Relaxed surfaces of CsC15Nb30O6 (C2/m)

Miller indices refer to the conventional cell with roughly a = 5.4 Å, b = 9.4 Å, c = 29.8 Å, beta = 93.5°. A slab's termination, or an adsorbate's site, needn't be the most stable one. Unless it was free, the lattice is the bulk crystal's, which may come from another functional.

A (20-3) slab (60 C, 4 Cs, 120 Nb and 24 O atoms), relaxed in r2SCAN with the first 83 atoms held:
208
Lattice="9.3845 0 0 -4.6922 30.4486 0 0 0 28.6286" pbc="T T F"
Nb 3.021 10.355 12.099
Nb 6.363 10.355 12.099
C 1.567 4.056 12.488
C 7.818 4.056 12.488
Nb 0 25.62 12.47
Nb -3.108 25.68 12.493
Nb 3.108 25.68 12.493
Nb -1.593 20.488 12.617
Nb 1.593 20.488 12.617
C -1.562 11.777 12.714
C 1.562 11.777 12.714
Nb 4.692 20.551 12.685
Nb -1.582 28.24 12.848
Nb 1.582 28.24 12.848
Nb 4.692 28.255 12.886
C 4.692 1.627 12.99
Nb 0 5.449 13.094
Nb 3.11 5.463 13.132
Nb 6.274 5.463 13.132
Nb 0 13.152 13.295
C -3.131 21.926 13.266
C 3.131 21.926 13.266
Nb 3.1 13.216 13.363
Nb 6.285 13.216 13.363
Nb 1.584 8.023 13.487
Nb 7.8 8.023 13.487
Nb 4.692 8.083 13.51
C -3.126 29.648 13.492
C 3.126 29.648 13.492
Nb -1.671 23.348 13.881
Nb 1.671 23.348 13.881
Nb 4.692 23.353 13.886
O -1.554 14.46 14.002
O 1.554 14.46 14.002
O 4.692 14.472 13.973
C 0 27.222 13.993
Nb 0 0.59 14.096
Nb 3.11 0.604 14.133
Nb 6.275 0.604 14.133
C 3.124 9.428 14.132
C 6.261 9.428 14.132
Cs 0 17.123 14.314
Nb 1.583 3.193 14.496
Nb 4.692 3.207 14.533
Nb 7.802 3.193 14.496
C -3.124 24.818 14.496
C 3.124 24.818 14.496
C 0 7.023 14.636
O -1.554 19.786 14.627
O 1.554 19.786 14.627
Nb -1.671 10.897 14.747
Nb 1.671 10.897 14.747
Nb 4.692 10.892 14.742
O 4.692 19.774 14.655
C 3.126 4.598 15.137
C 6.259 4.598 15.137
Nb -1.584 26.222 15.141
Nb 1.584 26.222 15.141
Nb 4.692 26.162 15.118
Nb -3.1 21.03 15.266
Nb 3.1 21.03 15.266
Nb 0 21.094 15.334
C 3.131 12.32 15.362
C 6.254 12.32 15.362
Nb -3.11 28.783 15.497
Nb 0 28.797 15.535
Nb 3.11 28.783 15.497
C 0 2.17 15.639
Nb 4.692 5.991 15.743
Nb 1.582 6.005 15.78
Nb 7.803 6.005 15.78
Nb 4.692 13.695 15.943
C -1.562 22.469 15.915
C 1.562 22.469 15.915
Nb -1.593 13.758 16.012
Nb 1.593 13.758 16.012
Nb 3.108 8.566 16.136
Nb 6.277 8.566 16.136
C -1.567 30.19 16.14
C 1.567 30.19 16.14
Nb 0 8.626 16.159
Nb -3.021 23.891 16.53
Nb 3.021 23.891 16.53
Nb 4.692 7.152 8.445
Nb 1.449 7.098 8.455
Nb 7.936 7.098 8.455
C 3.155 8.462 8.734
C 6.23 8.462 8.734
Cs 0 16.298 8.864
O 4.692 19.677 9.152
C 0 5.777 9.278
Nb 4.692 2.227 9.365
O -1.549 18.731 9.43
O 1.549 18.731 9.43
Nb 1.584 2.13 9.534
Nb 7.801 2.13 9.534
Nb 1.698 9.72 9.544
Nb 7.687 9.72 9.544
Nb 4.692 9.86 9.553
C 3.171 3.554 9.726
C 6.213 3.554 9.726
O 0 13.416 9.793
C 3.049 11.339 9.973
C 6.336 11.339 9.973
Nb -2.947 19.846 10.046
Nb 2.947 19.846 10.046
C 0 0.949 10.297
Nb 0 19.95 10.252
Nb 1.606 4.879 10.443
Nb 4.692 4.917 10.43
Nb 7.778 4.879 10.443
C -1.572 21.399 10.413
C 1.572 21.399 10.413
Nb 0 27.789 10.399
Nb -3.125 27.735 10.51
Nb 3.125 27.735 10.51
C -1.517 29.131 10.726
C 1.517 29.131 10.726
Nb -1.584 12.681 10.76
Nb 1.584 12.681 10.76
Nb 0 7.537 10.862
Nb 3.135 7.498 10.861
Nb 6.249 7.498 10.861
Nb 4.692 12.489 10.895
O 3.064 13.926 11.336
O 6.32 13.926 11.336
Nb -2.941 22.693 11.337
Nb 2.941 22.693 11.337
Nb 0 22.764 11.307
C 4.692 26.557 11.307
Nb 1.6 0.001 11.444
Nb 7.784 0.001 11.444
Nb 4.692 0.076 11.403
C 1.56 8.889 11.494
C 7.824 8.889 11.494
C -1.589 24.278 11.74
C 1.589 24.278 11.74
O 3.226 19.166 11.845
O 6.159 19.166 11.845
Nb 0 2.662 11.876
Nb 3.117 2.652 11.863
Nb 6.268 2.652 11.863
Cs 4.692 16.494 11.889
C 4.692 6.462 11.998
O 0 19.124 12.049
Nb 0 10.36 12.121
Nb 0 23.922 16.491
O 0 15.097 16.572
C 4.692 27.779 16.633
Nb 1.575 1.145 16.765
Nb 4.692 1.135 16.751
Nb 7.809 1.145 16.765
O 3.212 15.035 16.817
O 6.172 15.035 16.817
C 1.586 9.969 16.886
C 7.798 9.969 16.886
Cs 4.692 17.762 16.91
C -1.568 25.349 17.148
C 1.568 25.349 17.148
Nb 0 3.724 17.223
Nb 3.092 3.797 17.187
Nb 6.292 3.797 17.187
C 4.692 7.69 17.32
Nb 0 11.482 17.319
Nb 2.95 11.548 17.293
Nb 6.435 11.548 17.293
O 3.149 20.321 17.292
O 6.235 20.321 17.292
O 0 20.466 17.606
Nb -1.678 21.575 17.78
Nb 1.678 21.575 17.78
Nb 4.692 21.759 17.776
Nb -3.131 26.744 17.773
Nb 0 26.691 17.791
Nb 3.131 26.744 17.773
C 1.517 5.118 17.903
C 7.867 5.118 17.903
Nb 3.126 6.514 18.119
Nb 6.259 6.514 18.119
Nb 0 6.459 18.229
C -1.567 12.844 18.2
C 1.567 12.844 18.2
Nb 4.692 29.319 18.201
Nb -1.606 29.363 18.183
Nb 1.606 29.363 18.183
C 4.692 2.847 18.334
Nb 0 14.318 18.393
Nb 2.946 14.378 18.625
Nb 6.439 14.378 18.625
C -3.084 22.92 18.679
C 3.084 22.92 18.679
C 1.522 0.238 18.9
C 7.862 0.238 18.9
Nb 3.112 1.66 19.095
Nb 6.273 1.66 19.095
Nb 4.692 24.393 19.067
Nb -1.684 24.475 19.097
Nb 1.684 24.475 19.097
O -1.557 15.451 19.225
O 1.557 15.451 19.225
Nb 0 1.565 19.258
C 0 28.474 19.352
O 4.692 14.534 19.508
C -3.138 25.778 19.895
C 3.138 25.778 19.895
Nb -1.444 27.141 20.172
Nb 1.444 27.141 20.172
Nb 4.692 27.072 20.192

A (132) slab (60 C, 4 Cs, 120 Nb and 24 O atoms), relaxed in r2SCAN with the first 90 atoms held:
208
Lattice="9.3704 0 0 -1.7233 30.5121 0 0 0 28.9757" pbc="T T F"
C 1.561 2.994 12.21
C 7.811 2.994 12.206
Nb 2.981 24.667 12.189
Nb 6.287 9.315 12.54
Nb 3.104 9.292 12.627
O -0.107 18.207 12.645
O 2.989 18.224 12.644
O 6.122 18.228 12.627
C 4.682 5.416 12.727
Nb -0.067 9.276 12.722
Nb 0.001 1.589 12.808
Nb 3.106 1.582 12.839
Nb 6.273 1.587 12.844
C 1.419 23.264 12.782
C 4.538 23.262 12.79
Cs 1.483 15.541 13.012
C 1.547 7.817 13.242
C 7.799 7.819 13.235
Nb -0.139 29.5 13.185
Nb 2.966 29.493 13.217
Nb 6.064 29.495 13.18
Nb 3.034 21.806 13.303
C 7.655 25.666 13.298
O -0.022 12.857 13.38
O 3.074 12.875 13.38
O 6.215 12.854 13.398
Nb -0.138 21.789 13.397
Nb 6.05 21.767 13.484
Nb -0.014 6.415 13.835
C 1.405 28.088 13.814
C 4.526 28.087 13.819
Nb 3.089 6.408 13.87
Nb 6.252 6.461 13.881
Nb 4.61 11.557 14.005
Nb 7.816 11.601 14.03
C 4.551 20.353 14.018
C 7.677 20.354 14.013
Nb 1.541 11.591 14.079
Nb 1.578 3.838 14.226
Nb 7.782 3.833 14.221
C 0 0 14.336
Nb 4.684 3.832 14.256
Nb 2.963 26.68 14.415
Nb 6.069 26.674 14.445
Nb -0.135 26.679 14.451
Nb -0.169 18.911 14.641
Nb 6.106 18.921 14.593
C -0.03 10.158 14.659
C 3.096 10.159 14.654
Nb 3.037 18.955 14.666
Nb 1.395 24.051 14.791
Nb 4.558 24.104 14.802
Nb 7.661 24.097 14.837
C 3.121 2.425 14.853
C 6.242 2.424 14.858
Nb 1.597 8.746 15.188
Nb 7.785 8.723 15.274
O 4.573 17.637 15.292
O 1.432 17.659 15.274
O 7.669 17.655 15.291
C -0.008 4.846 15.374
Nb 4.613 8.707 15.369
C -0.152 22.693 15.437
C 6.1 22.695 15.43
Nb 1.583 1.017 15.491
Nb 4.681 1.019 15.455
Nb 7.786 1.012 15.487
Cs 6.164 14.971 15.659
Nb 1.374 28.925 15.828
Nb 4.541 28.93 15.832
C 3.109 7.25 15.882
C 6.228 7.248 15.889
C 2.965 25.096 15.945
Nb 7.646 28.923 15.864
O 1.525 12.284 16.045
O 4.658 12.288 16.028
O 7.754 12.306 16.027
Nb 4.543 21.22 16.045
Nb 7.715 21.236 15.95
Nb 1.36 21.197 16.131
Nb 4.666 5.845 16.482
Nb 7.769 5.838 16.517
Nb 1.562 5.891 16.528
C -0.164 27.518 16.466
C 6.086 27.519 16.461
Nb -0.08 10.988 16.653
Nb 3.126 11.032 16.678
Nb 6.221 11.022 16.726
C -0.139 19.783 16.665
C 2.987 19.784 16.66
Nb 6.115 22.618 8.278
O 1.41 19.741 8.444
C 7.658 21.346 8.669
C 4.532 21.407 8.706
Nb -0.285 20.081 9.388
Nb 3.068 20.153 9.406
Nb 7.849 25.073 9.637
Nb 6.074 20.124 9.65
Nb 1.963 24.825 9.734
Nb 4.744 25.4 9.704
O 4.445 18.786 9.987
O 7.699 18.761 9.991
C -0.012 23.796 10.039
C 6.159 23.825 10.022
Nb 4.607 9.745 10.186
Nb 7.691 9.835 10.154
C 6.26 8.36 10.416
Cs 6.183 16.086 10.492
C 3.016 26.425 10.54
C 3.174 8.333 10.584
Nb 7.73 22.373 10.675
Nb 4.503 22.472 10.695
O 1.543 13.057 10.835
Nb 1.855 29.706 10.809
Nb -1.555 29.945 10.77
Nb 4.701 30.193 10.769
O 7.758 13.446 10.879
O 4.72 13.462 10.902
Nb 1.325 22.32 10.912
C 6.171 28.677 11.007
C -0.095 28.551 11.067
Nb 1.666 7.032 11.249
Nb 7.728 6.97 11.259
Nb 4.738 7.061 11.313
C 2.978 20.934 11.342
Nb -0.186 12.333 11.389
Nb 3.276 12.384 11.38
C -0.133 20.862 11.353
Nb 6.248 12.123 11.469
C 4.723 0.733 11.615
Nb 0.01 4.426 11.739
Nb 3.033 4.509 11.72
Nb 6.357 4.536 11.723
Nb 7.603 27.216 11.695
Nb 4.477 27.441 11.713
Nb 1.328 27.145 11.804
C 4.61 10.735 12.007
C 7.856 10.73 12.019
Nb 4.586 19.551 11.974
Nb 7.657 19.559 12.006
Nb 6.109 24.595 12.098
Nb -0.149 24.671 12.141
Nb 1.423 19.462 12.214
Nb 3.091 3.242 16.873
Nb 0.026 3.305 16.918
Nb 6.274 3.277 16.86
Nb 7.636 26.075 17.015
C 2.97 29.919 16.995
Nb 1.397 26.104 17.08
Nb 4.556 26.082 17.12
Nb 1.413 18.361 17.213
C 4.677 9.554 17.334
C 7.77 9.582 17.321
Nb 4.386 18.167 17.269
Nb 7.848 18.216 17.264
C 1.555 1.877 17.547
C 7.838 1.893 17.503
Nb -0.164 23.434 17.463
Nb 6.024 23.453 17.48
Nb 2.894 23.558 17.562
Nb 6.33 8.116 17.795
O -0.121 17.072 17.814
O 2.954 17.065 17.786
O 6.111 17.495 17.825
Nb 3.107 8.133 17.934
C 4.666 4.244 18.014
Nb -0.076 8.102 17.988
Nb 0.017 0.449 18.066
Nb 3.139 0.453 18.125
C 4.448 22.164 18.073
Nb 6.264 0.448 18.157
Cs 1.458 14.437 18.193
C 1.407 22.04 18.193
Nb 3.05 20.732 18.502
Nb 5.993 28.442 18.465
Nb -0.032 20.615 18.572
Nb -0.257 28.102 18.569
Nb 2.884 28.348 18.571
C 1.568 6.69 18.655
C 7.754 6.713 18.652
O -0.072 11.763 18.669
O 3.209 11.767 18.682
C 7.667 24.33 18.661
Nb 2.994 5.103 18.964
Nb 6.258 5.27 18.955
Nb 1.569 10.421 18.978
Nb -0.039 5.313 19.158
C 4.567 27.033 19.21
Nb 4.613 10.403 19.262
Nb 7.898 10.437 19.282
C 1.459 26.893 19.282
Nb 4.686 2.597 19.436
Nb 6.536 25.881 19.445
Nb 7.752 2.777 19.506
Nb 0.023 25.35 19.495
Nb 1.606 2.551 19.631
Nb 3.105 25.643 19.556
C 7.675 29.2 19.709
C 3.115 9.141 19.932
C 0.029 9.179 19.955
C 3.268 1.24 20.329
C 6.332 1.384 20.288
O 6.252 10.702 20.309
C 0.052 3.69 20.376
Nb 1.555 7.933 20.379
Nb 8.261 0.221 20.479
Nb 0.113 30.19 20.453
Nb 3.173 30.487 20.6

A (130) slab (60 C, 4 Cs, 120 Nb and 24 O atoms), relaxed in r2SCAN with the first 87 atoms held:
208
Lattice="9.3704 0 0 -1.7327 29.8463 0 0 0 28.4846" pbc="T T F"
Nb 1.578 3.758 12.101
Nb 4.684 3.757 12.131
Nb 7.782 3.751 12.096
Nb 1.597 8.758 12.176
Nb 7.785 8.751 12.266
Nb 4.613 8.752 12.361
O 1.525 12.392 12.392
O 4.658 12.393 12.374
O 7.754 12.41 12.371
Nb 1.416 18.576 12.492
Nb 4.511 18.574 12.542
Nb 7.718 18.622 12.558
C 1.41 22.438 12.646
C 4.529 22.437 12.654
C 7.645 24.893 12.727
C 1.396 27.368 12.806
C 4.517 27.368 12.81
C 0 0 12.889
C 3.121 2.478 12.968
C 6.242 2.478 12.973
C -0.008 4.953 13.051
C 3.109 7.409 13.125
C 6.228 7.409 13.132
Nb -0.08 11.225 13.22
Nb 3.126 11.272 13.237
Nb 6.221 11.271 13.286
O -0.117 17.436 13.408
O 2.979 17.453 13.404
O 6.113 17.454 13.386
Nb 3.025 21.095 13.417
Nb -0.147 21.095 13.513
Nb 6.041 21.088 13.602
Nb 2.954 26.09 13.647
Nb -0.144 26.095 13.683
Nb 6.059 26.089 13.678
Nb 1.583 1.206 13.846
Nb 4.681 1.202 13.81
Nb 7.786 1.2 13.842
Nb 4.666 6.134 13.965
Nb 7.769 6.132 14
Nb 1.562 6.187 14.001
C 4.651 9.963 14.111
C 7.777 9.964 14.107
Cs 1.474 14.878 14.242
C 4.542 19.792 14.378
C 7.668 19.792 14.374
Nb 1.385 23.569 14.483
Nb 4.549 23.623 14.485
Nb 7.652 23.622 14.52
Nb 1.365 28.549 14.639
Nb 4.532 28.555 14.643
Nb 7.637 28.554 14.675
Nb -0.006 3.666 14.837
Nb 3.092 3.66 14.802
Nb 6.259 3.667 14.807
Nb 6.277 8.667 14.882
Nb 3.095 8.66 14.972
Nb -0.077 8.661 15.067
O -0.031 12.302 15.081
O 3.065 12.319 15.077
O 6.205 12.301 15.098
Nb -0.179 18.483 15.248
Nb 6.097 18.485 15.199
Nb 3.028 18.531 15.265
C -0.161 22.347 15.36
C 6.09 22.347 15.352
C 2.955 24.802 15.433
C -0.173 27.277 15.516
C 6.076 27.277 15.512
C 2.948 29.755 15.595
C 1.552 2.387 15.679
C 7.802 2.387 15.674
C 4.673 4.863 15.757
C 1.538 7.318 15.839
C 7.79 7.318 15.831
Nb 4.6 11.134 15.926
Nb 7.807 11.181 15.943
Nb 1.531 11.18 15.992
O 4.564 17.345 16.114
O 1.423 17.363 16.093
O 7.66 17.362 16.11
Nb 7.705 21.004 16.123
Nb 4.533 21.004 16.219
Nb 1.351 20.997 16.309
Nb 1.369 25.998 16.384
Nb 4.536 26.004 16.389
Nb 7.634 25.999 16.353
Nb 6.108 20.996 8.337
O 1.409 18.097 8.898
C 7.641 19.81 8.967
C 4.554 19.862 8.98
Cs 1.602 14.933 9.076
Nb 7.843 23.664 9.229
Nb 4.737 23.984 9.232
Nb 1.974 23.449 9.373
Nb -1.503 28.641 9.459
Nb 4.849 29.006 9.529
Nb 0.151 3.767 9.606
Nb 6.427 4.05 9.608
Nb 1.978 28.348 9.575
Nb 3.557 3.579 9.738
Nb 3.002 8.871 9.704
Nb -0.081 8.808 9.776
O 6.227 12.097 9.825
O 3.086 12.537 9.811
O 0.035 12.573 9.832
C -0.016 22.488 9.847
C 6.154 22.492 9.831
Nb -0.23 18.693 9.866
Nb 3.013 18.767 9.862
C 3.031 25.174 9.879
C 6.21 27.442 9.915
C -0.053 27.328 10.021
C 4.717 0.214 10.053
C 7.875 2.572 10.085
Nb 6.073 18.775 10.145
C 1.612 2.463 10.195
C 4.731 5.234 10.233
C 1.547 7.506 10.275
C 7.863 7.5 10.423
Nb 4.494 11.488 10.525
Nb 7.966 11.575 10.491
Nb 1.567 11.332 10.615
O 4.414 17.509 10.685
O 7.733 17.5 10.696
Nb 7.737 21.182 10.724
Nb 4.494 21.271 10.731
Nb 7.614 26.128 10.869
Nb 4.506 26.372 10.856
Nb 6.142 1.512 11
Nb 1.335 21.181 10.955
Nb 1.338 26.074 11.02
Nb 3.034 1.195 11.149
Nb -0.065 1.281 11.059
Nb 0.019 6.194 11.204
Nb 3.095 6.258 11.242
Nb 6.276 6.369 11.255
C 3.141 10.046 11.422
C -0.067 10.066 11.413
C 2.983 19.903 11.648
Cs 6.163 15.018 11.724
C -0.154 19.861 11.668
Nb 6.109 23.627 11.734
Nb -0.148 23.708 11.77
Nb 3.005 23.724 11.833
Nb -0.146 28.639 11.924
Nb 6.108 28.617 11.953
Nb 2.979 28.669 12.012
Nb 0.019 1.092 16.475
Nb 3.142 1.139 16.533
Nb 6.258 1.113 16.562
Nb -0.031 6.029 16.66
Nb 3.072 6.008 16.725
Nb 6.199 6.134 16.732
C -0.022 9.846 16.85
C 3.097 9.888 16.822
Cs 6.196 14.731 16.996
C -0.181 19.701 17.073
C 3.011 19.693 17.072
Nb -0.182 23.439 17.226
Nb 6.013 23.469 17.23
Nb 2.877 23.574 17.291
Nb 5.984 28.561 17.332
Nb 7.72 3.64 17.405
Nb 2.881 28.478 17.427
Nb 1.628 8.543 17.534
Nb -0.274 28.246 17.494
Nb 4.687 3.633 17.613
Nb 1.546 3.464 17.66
Nb 7.834 8.482 17.747
Nb 4.589 8.557 17.753
O 4.606 12.229 17.796
O 7.887 12.227 17.804
Nb 1.402 18.384 17.863
Nb 4.374 18.202 17.979
Nb 7.83 18.257 17.958
C 4.437 22.296 18.043
C 1.392 22.211 18.207
C 7.652 24.539 18.247
Nb 6.249 10.961 18.326
C 4.554 27.3 18.294
C 1.454 27.18 18.403
C -1.712 29.544 18.435
C 6.361 2.387 18.467
C 3.233 2.354 18.553
C -0.107 4.553 18.619
C 2.99 7.237 18.631
C 6.188 7.251 18.642
Nb -0.078 10.991 18.622
Nb 3.197 11.045 18.624
O 6.101 17.652 18.642
O -0.138 17.292 18.706
O 2.936 17.27 18.681
Nb 3.042 20.958 18.71
Nb -0.04 20.862 18.799
Nb 6.492 26.192 18.752
Nb 8.407 1.429 18.924
Nb 0.004 25.701 18.883
Nb 3.096 25.991 18.884
Nb 1.866 0.793 18.96
Nb 4.87 1.123 19.022
Nb 1.045 6.245 19.118
Nb 7.635 5.807 19.293
Nb 4.523 6.074 19.258
C 4.696 9.916 19.51
C 7.762 9.879 19.497
O 1.549 11.463 19.602
Nb 6.22 8.734 20.149

A (132) slab (60 C, 4 Cs, 120 Nb and 24 O atoms), relaxed in r2SCAN with the first 79 atoms held:
208
Lattice="9.3704 0 0 -1.7233 30.5121 0 0 0 26.8004" pbc="T T F"
C -0.155 28.657 11.643
C 6.095 28.658 11.639
Nb 1.572 7.03 11.706
Nb 4.676 6.984 11.66
Nb 7.779 6.977 11.694
Nb -0.071 12.127 11.83
C -0.13 20.922 11.842
C 2.996 20.923 11.838
Nb 3.136 12.171 11.855
Nb 6.231 12.161 11.903
Nb 3.102 4.402 12.045
Nb 0.004 4.401 12.081
Nb 6.268 4.408 12.051
C 4.69 0.57 12.161
Nb 7.653 27.25 12.24
Nb 1.388 27.244 12.27
Nb 4.555 27.249 12.276
Nb 1.426 19.49 12.418
C 4.66 10.728 12.483
C 7.786 10.729 12.479
Nb 4.521 19.48 12.466
Nb 7.727 19.524 12.491
Nb 6.085 24.621 12.616
Nb -0.122 24.674 12.627
C 1.561 2.994 12.682
C 7.811 2.994 12.678
Nb 2.981 24.667 12.661
Nb 6.287 9.315 13.012
Nb 3.104 9.292 13.099
O -0.107 18.207 13.117
O 2.989 18.224 13.116
O 6.122 18.228 13.099
C 4.682 5.416 13.199
Nb -0.067 9.276 13.194
Nb 0.001 1.589 13.28
Nb 3.106 1.582 13.311
Nb 6.273 1.587 13.316
C 1.419 23.264 13.254
C 4.538 23.262 13.262
Cs 1.483 15.541 13.484
C 1.547 7.817 13.714
C 7.799 7.819 13.707
Nb -0.139 29.5 13.657
Nb 2.966 29.493 13.688
Nb 6.064 29.495 13.652
Nb 3.034 21.806 13.775
C 7.655 25.666 13.77
O -0.022 12.857 13.852
O 3.074 12.875 13.852
O 6.215 12.854 13.87
Nb -0.138 21.789 13.869
Nb 6.05 21.767 13.956
Nb -0.014 6.415 14.307
Nb 3.089 6.408 14.342
C 1.405 28.088 14.286
C 4.526 28.087 14.291
Nb 6.252 6.461 14.353
Nb 4.61 11.557 14.477
Nb 7.816 11.601 14.502
C 4.551 20.353 14.49
C 7.677 20.354 14.485
Nb 1.541 11.591 14.551
Nb 1.578 3.838 14.698
Nb 4.684 3.832 14.728
Nb 7.782 3.833 14.693
C 0 0 14.808
Nb -0.135 26.679 14.923
Nb 2.963 26.68 14.887
Nb 6.069 26.674 14.917
C -0.03 10.158 15.13
C 3.096 10.159 15.126
Nb -0.169 18.911 15.113
Nb 6.106 18.921 15.065
Nb 3.037 18.955 15.138
C 3.121 2.425 15.325
C 6.242 2.424 15.329
Nb 1.395 24.051 15.263
Nb 4.558 24.104 15.274
Nb 7.661 24.097 15.308
Cs 1.584 16.383 8.17
O 6.249 12.898 8.331
C 1.634 8.68 8.499
C 7.687 8.786 8.497
Nb 4.675 0.084 8.569
Nb 7.825 0.127 8.646
O 0.027 13.908 8.611
O 3.13 13.889 8.603
Nb 1.495 0.072 8.66
Nb 6.135 22.813 8.801
Nb -0.057 22.887 8.807
C 1.453 29.235 8.842
C 4.466 29.255 8.837
O 1.455 19.415 8.859
C 7.64 26.913 8.9
Nb -0.048 7.695 8.962
Nb 3.08 23.118 9.031
Nb 3.102 7.487 9.081
Nb 6.243 7.588 9.08
C 7.744 21.437 9.146
C 4.527 21.469 9.132
Nb 4.513 12.754 9.237
Nb 7.985 12.795 9.229
Nb 1.573 12.7 9.428
C -0.001 1.344 9.47
Nb 4.678 5.047 9.519
Nb 1.649 5.097 9.552
Nb 7.684 5.132 9.554
C 3.156 11.267 9.641
Nb -0.067 27.899 9.587
Nb 6.008 27.933 9.578
C -0.008 11.312 9.671
Nb 2.975 27.914 9.682
C 3.146 3.594 9.917
C 6.219 3.608 9.918
Nb -0.128 20.072 9.873
Nb 3.037 20.13 9.855
Nb 6.133 20.188 10.041
Nb 7.692 25.216 9.964
Nb 4.566 25.257 10.007
Nb 1.398 25.284 10.077
Nb 1.595 9.909 10.245
Nb 7.821 9.908 10.373
O 4.53 18.809 10.422
C 0 6.037 10.498
O 7.727 18.803 10.451
Nb 1.592 2.22 10.633
Nb 4.686 2.236 10.624
Nb 7.791 2.231 10.631
Nb 4.589 9.861 10.561
C -0.117 23.839 10.626
C 6.1 23.854 10.599
C 3.109 8.373 11.029
C 6.225 8.409 11.027
O 4.732 13.472 11.042
O 7.727 13.49 11.027
Cs 6.197 16.212 10.996
Nb 1.405 30.099 11.009
Nb 4.532 30.101 11.013
Nb 7.656 30.069 11.03
C 2.993 26.264 11.104
O 1.512 13.503 11.21
Nb 7.708 22.398 11.225
Nb 1.381 22.339 11.315
Nb 4.566 22.359 11.252
Nb 1.589 8.737 15.65
Nb 4.63 8.678 15.743
Nb 7.778 8.714 15.718
O 1.454 17.595 15.773
Nb 4.68 1.012 15.938
C -0.028 4.815 15.864
O 7.595 17.627 15.947
C -0.142 22.709 15.94
C 6.111 22.677 15.941
Nb 1.562 0.982 15.96
Nb 7.805 0.98 15.955
O 4.623 17.613 15.966
Cs 6.164 14.831 16.224
C 3.084 7.236 16.342
Nb 4.546 28.849 16.337
Nb 7.65 28.846 16.344
Nb 1.374 28.863 16.335
C 6.239 7.223 16.371
Nb 7.747 21.229 16.406
O 7.791 12.245 16.536
O 4.623 12.251 16.511
C 2.967 25.047 16.471
Nb 4.507 21.193 16.587
Nb 1.371 21.179 16.721
Nb 1.566 5.792 16.888
Nb 6.204 10.87 16.927
Nb 7.771 5.818 16.965
Nb 4.645 5.859 17.001
Nb -0.081 10.948 17.123
Nb 3.106 10.998 17.106
C -0.181 27.489 17.051
C 6.118 27.475 17.051
Nb -0.009 3.164 17.286
C -0.178 19.81 17.317
C 2.973 19.779 17.281
Nb 6.328 3.143 17.392
Nb 3.034 3.182 17.382
Nb 1.315 25.985 17.416
Nb 4.652 25.952 17.414
Nb 7.659 26.036 17.449
C 2.968 29.736 17.499
Nb 1.41 18.358 17.563
C 4.59 9.628 17.825
C 7.811 9.599 17.836
Nb 4.355 18.316 17.764
Nb 7.843 18.331 17.758
Nb -0.113 7.95 17.938
Nb 6.097 23.496 17.889
Nb -0.136 23.599 17.89
Nb 3.013 23.399 18.013
C 1.515 1.845 18.126
C 7.873 1.821 18.132
C 4.699 4.165 18.072
O 1.513 11.496 18.128
Nb 3.031 8.176 18.164
Nb 6.205 8.255 18.172
Nb 6.236 0.439 18.324
Nb 3.2 0.499 18.311
Nb 0.018 0.482 18.4
O -0.159 17.246 18.392
O 2.959 17.252 18.401
C 4.647 22.303 18.465
C 1.334 22.402 18.46
O 6.099 18.24 18.642
